Relaxed structures: P6/mmm YGa2(10-11) on P41212 MgAs4(101)

8 cells of YGa2(10-11) on 2 of MgAs4(101), with [10-1-2] along [010]; the film is strained by +0.5% and −1.2% in the plane and +0.3% along its normal. The learned potential PET-MAD placed the film on the substrate, for up to three pairs of terminations. DFT then relaxed up to 6 Å on each side of the interface, with the rest of the substrate held and the rest of the film rigid, and the same atoms of each slab alone.

The interface (As160Ga80Mg40Y40), relaxed in r2SCAN+rVV10:
320
Lattice="10.801 0 0 0 16.7407 0 0 0 53.76" pbc="T T F"
As 2.727 11.037 7.249
As 8.127 11.037 7.249
Mg 4.22 9.069 7.971
Mg 9.62 9.069 7.971
As 1.197 9.936 8.707
As 6.597 9.936 8.707
Mg 3.658 12.963 8.814
Mg 9.058 12.963 8.814
As 3.239 6.933 9.145
As 8.64 6.933 9.145
As 4.88 15.348 9.118
As 10.28 15.348 9.118
As 3.118 0.174 9.739
As 8.518 0.174 9.739
As 5.343 11.444 10.133
As 10.744 11.444 10.133
As 5.087 6.097 10.514
As 10.488 6.097 10.514
As 2.398 8.735 10.546
As 7.798 8.735 10.546
As 1.705 12.967 10.643
As 7.105 12.967 10.643
As 4.491 1.956 10.678
As 9.892 1.956 10.678
As 2.69 3.366 11.059
As 8.09 3.366 11.059
As 0.285 14.821 11.338
As 5.686 14.821 11.338
As 0.562 7.895 11.892
As 5.962 7.895 11.892
As 2.109 16.323 11.898
As 7.509 16.323 11.898
Mg 4.353 10.053 12.194
Mg 9.754 10.053 12.194
As 3.65 5.179 12.328
As 9.051 5.179 12.328
Mg 1.023 1.908 12.696
Mg 6.423 1.908 12.696
As 2.854 12.335 12.662
As 8.255 12.335 12.662
Mg 3.733 14.776 13.444
Mg 9.134 14.776 13.444
As 0.124 4.321 13.595
As 5.524 4.321 13.595
As 0.946 11.466 13.825
As 6.346 11.466 13.825
Mg 1.634 6.549 13.994
Mg 7.035 6.549 13.994
As 4.862 0.358 14.247
As 10.263 0.358 14.247
As 3.238 8.728 14.247
As 8.639 8.728 14.247
As 3.061 1.871 14.861
As 8.461 1.871 14.861
As 5.277 13.215 15.133
As 10.677 13.215 15.133
As 2.34 10.503 15.626
As 7.74 10.503 15.626
As 1.754 14.674 15.585
As 7.155 14.674 15.585
As 4.455 3.734 15.699
As 9.855 3.734 15.699
As 5.04 7.905 15.657
As 10.44 7.905 15.657
As 2.577 5.192 16.151
As 7.977 5.192 16.151
As 0.361 16.536 16.423
As 5.761 16.536 16.423
As 2.162 1.309 17.037
As 7.563 1.309 17.037
As 0.538 9.679 17.037
As 5.939 9.679 17.037
Mg 4.334 11.858 17.29
Mg 9.735 11.858 17.29
As 3.646 6.942 17.458
As 9.047 6.942 17.458
As 2.824 14.087 17.688
As 8.224 14.087 17.688
Mg 1.066 3.671 17.827
Mg 6.467 3.671 17.827
Mg 3.766 16.479 18.568
Mg 9.167 16.479 18.568
As 0.124 6.063 18.707
As 5.524 6.063 18.707
As 0.946 13.208 18.937
As 6.346 13.208 18.937
Mg 1.634 8.292 19.105
Mg 7.035 8.292 19.105
As 4.862 2.1 19.358
As 10.263 2.1 19.358
As 3.238 10.47 19.359
As 8.639 10.47 19.359
As 3.061 3.614 19.973
As 8.461 3.614 19.973
As 5.277 14.957 20.244
As 10.677 14.957 20.244
As 2.34 12.245 20.738
As 7.74 12.245 20.738
As 1.754 16.416 20.697
As 7.155 16.416 20.697
As 4.455 5.476 20.811
As 9.855 5.476 20.811
As 5.04 9.647 20.769
As 10.44 9.647 20.769
As 2.577 6.935 21.263
As 7.977 6.935 21.263
As 0.361 1.537 21.535
As 5.761 1.537 21.535
As 2.162 3.051 22.149
As 7.563 3.051 22.149
As 0.538 11.422 22.148
As 5.939 11.422 22.148
Mg 4.334 13.6 22.402
Mg 9.735 13.6 22.402
As 3.646 8.684 22.57
As 9.047 8.684 22.57
As 2.824 15.829 22.8
As 8.224 15.829 22.8
Mg 1.066 5.413 22.939
Mg 6.467 5.413 22.939
Mg 3.766 1.48 23.68
Mg 9.167 1.48 23.68
As 0.124 7.805 23.819
As 5.524 7.805 23.819
As 0.946 14.95 24.049
As 6.346 14.95 24.049
Mg 1.634 10.034 24.217
Mg 7.035 10.034 24.217
As 4.862 3.843 24.47
As 10.263 3.843 24.47
As 3.238 12.213 24.47
As 8.639 12.213 24.47
As 3.061 5.356 25.084
As 8.461 5.356 25.084
As 5.277 16.699 25.356
As 10.677 16.699 25.356
As 1.754 1.417 25.808
As 7.155 1.417 25.808
As 2.34 13.987 25.85
As 7.74 13.987 25.85
As 4.455 7.218 25.922
As 9.855 7.218 25.922
As 5.04 11.389 25.881
As 10.44 11.389 25.881
As 2.577 8.677 26.375
As 7.977 8.677 26.375
As 0.361 3.28 26.646
As 5.761 3.28 26.646
As 2.162 4.793 27.26
As 7.563 4.793 27.26
As 0.538 13.164 27.26
As 5.939 13.164 27.26
Mg 4.334 15.342 27.514
Mg 9.735 15.342 27.514
As 3.646 10.426 27.682
As 9.047 10.426 27.682
As 8.186 0.829 27.935
As 2.651 0.848 28.013
Mg 6.387 7.056 28.046
Mg 1.317 7.157 28.174
Mg 3.88 3.205 28.725
As 0.176 9.522 28.829
As 5.566 9.497 28.783
Mg 9.043 3.218 28.857
Mg 6.998 11.717 29.241
Mg 1.713 11.848 29.277
As 0.889 16.471 29.32
As 6.441 0.003 29.439
As 3.269 14.105 29.527
As 4.787 5.555 29.882
As 8.71 14.142 29.913
As 10.591 5.065 30.021
As 8.722 6.659 30.12
As 3.007 7.08 30.413
As 10.079 1.186 30.551
As 5.277 1.829 30.584
As 5.121 13.169 30.68
As 9.983 8.641 30.836
As 4.489 8.962 30.859
As 2.748 16.067 30.882
As 8.066 10.088 31.143
As 8.248 16.252 31.113
As 7.285 3.141 31.196
As 10.563 13.197 31.192
As 2.601 10.38 31.332
As 5.879 4.963 32.036
As 9.972 4.204 32.307
As 7.695 6.573 32.437
As 3.655 12.244 32.405
Mg 6.979 14.071 32.404
Mg 1.573 8.142 32.453
As 9.102 11.7 32.571
Mg 6.359 8.906 32.816
As 0.051 1.842 32.904
Mg 2.712 14.695 33.137
As 10.777 14.48 33.292
As 5.133 15.953 33.284
Y 5.91 1.955 33.464
As 0.217 10.303 33.643
As 5.795 11.84 33.641
As 0.652 5.892 33.65
Ga 8.803 1.754 34.476
Ga 8.989 5.975 34.654
Ga 8.735 14.335 34.696
Ga 3.668 8.107 34.751
Y 5.758 6.062 35.077
Ga 8.927 10.164 35.055
Ga 3.629 12.238 35.112
Ga 4.048 3.746 35.182
Y 0.427 16.515 35.306
Y 0.392 12.431 35.441
Ga 4.136 16.589 35.426
Y 0.394 3.767 35.467
Y 0.314 8.09 35.535
Y 5.847 14.185 35.483
Ga 2.669 1.8 35.65
Ga 8.207 3.843 35.672
Ga 2.765 5.953 35.675
Ga 8.052 8.037 35.737
Y 5.712 10.066 35.744
Ga 2.66 10.097 35.775
Ga 8.265 16.485 35.806
Ga 2.819 14.444 35.925
Ga 8.222 12.261 35.999
Ga 6.192 3.775 37.13
Ga 6.316 16.517 37.365
Ga 1.176 5.964 37.619
Ga 1.227 1.777 37.674
Ga 6.582 7.988 37.706
Ga 1.152 10.162 37.685
Ga 6.508 12.247 37.719
Ga 1.173 14.352 37.689
Y 8.807 1.829 37.984
Y 8.803 5.913 38.015
Y 3.432 8.075 38.115
Y 8.826 14.38 38.074
Y 3.35 3.893 38.21
Y 8.834 10.123 38.186
Y 3.441 12.231 38.171
Y 3.392 16.423 38.235
Ga 0.322 3.869 38.543
Ga 5.748 5.86 38.489
Ga 0.259 16.455 38.477
Ga 5.89 1.826 38.646
Ga 0.36 8.039 38.577
Ga 0.347 12.259 38.571
Ga 5.824 10.113 38.674
Ga 5.867 14.398 38.652
Ga 4.179 1.783 40.374
Ga 9.579 3.876 40.374
Ga 4.179 5.969 40.374
Ga 9.579 8.061 40.374
Ga 4.179 10.154 40.374
Ga 9.579 12.246 40.374
Ga 4.179 14.339 40.374
Ga 9.579 16.432 40.374
Y 1.089 1.782 40.824
Y 6.489 3.875 40.824
Y 1.089 5.968 40.824
Y 6.489 8.06 40.824
Y 1.089 10.153 40.824
Y 6.489 12.245 40.824
Y 1.089 14.338 40.824
Y 6.489 16.43 40.824
Ga 8.799 1.783 41.276
Ga 3.398 3.876 41.276
Ga 8.799 5.968 41.276
Ga 3.398 8.061 41.276
Ga 8.799 10.153 41.276
Ga 3.398 12.246 41.276
Ga 8.799 14.339 41.276
Ga 3.398 16.431 41.276
Ga 7.189 1.781 43.065
Ga 1.789 3.873 43.065
Ga 7.189 5.966 43.065
Ga 1.789 8.059 43.065
Ga 7.189 10.151 43.065
Ga 1.789 12.244 43.065
Ga 7.189 14.336 43.065
Ga 1.789 16.429 43.065
Y 4.12 1.779 43.491
Y 9.521 3.871 43.491
Y 4.12 5.964 43.491
Y 9.521 8.056 43.491
Y 4.12 10.149 43.491
Y 9.521 12.241 43.491
Y 4.12 14.334 43.491
Y 9.521 16.427 43.491
Ga 0.955 1.78 43.995
Ga 6.356 3.873 43.995
Ga 0.955 5.966 43.995
Ga 6.356 8.058 43.995
Ga 0.955 10.151 43.995
Ga 6.356 12.243 43.995
Ga 0.955 14.336 43.995
Ga 6.356 16.429 43.995
Ga 10.154 1.777 45.908
Ga 4.754 3.87 45.908
Ga 10.154 5.962 45.908
Ga 4.754 8.055 45.908
Ga 10.154 10.148 45.908
Ga 4.754 12.24 45.908
Ga 10.154 14.333 45.908
Ga 4.754 16.425 45.908
Y 7.044 1.78 46.181
Y 1.644 3.872 46.181
Y 7.044 5.965 46.181
Y 1.644 8.057 46.181
Y 7.044 10.15 46.181
Y 1.644 12.242 46.181
Y 7.044 14.335 46.181
Y 1.644 16.427 46.181
Ga 3.64 1.778 46.587
Ga 9.04 3.87 46.587
Ga 3.64 5.963 46.587
Ga 9.04 8.055 46.587
Ga 3.64 10.148 46.587
Ga 9.04 12.24 46.587
Ga 3.64 14.333 46.587
Ga 9.04 16.426 46.587
